Relaxed surfaces of MgNiO3 (R-3)

Miller indices refer to the conventional cell with roughly a = 4.9 Å, c = 13.4 Å. A slab's termination, or an adsorbate's site, needn't be the most stable one. Unless it was free, the lattice is the bulk crystal's, which may come from another functional.

A (0001) slab (6 Mg, 6 Ni and 18 O atoms), relaxed in HSE06 with the first 12 atoms held:
30
Lattice="4.8693 0 0 -2.4346 4.2169 0 0 0 27.0416" pbc="T T F"
Mg 0 0 11.022
Mg 0 2.811 11.542
O 1.485 0.098 12.485
O 4.042 1.237 12.485
O 1.777 2.882 12.485
Ni 2.435 1.406 13.425
Ni 0 0 13.616
O 3.262 0.168 14.556
O 0.949 1.308 14.556
O 3.092 2.741 14.556
Mg 0 2.811 15.499
Mg 2.435 1.406 16.019
O 1.909 0.029 7.926
O 3.889 1.638 7.926
O 1.506 2.549 7.926
Mg 0 0 8.121
Ni 0 2.811 8.907
Ni 2.435 1.406 8.999
O 0.778 1.484 9.962
O -1.539 2.801 9.962
O 0.761 4.149 9.962
O -0.761 1.474 17.08
O 1.539 2.821 17.08
O -0.778 4.139 17.08
Ni 0 0 18.043
Ni 0 2.811 18.134
Mg 2.435 1.406 18.92
O 0.526 1.376 19.115
O -1.506 3.073 19.115
O 0.98 3.984 19.115
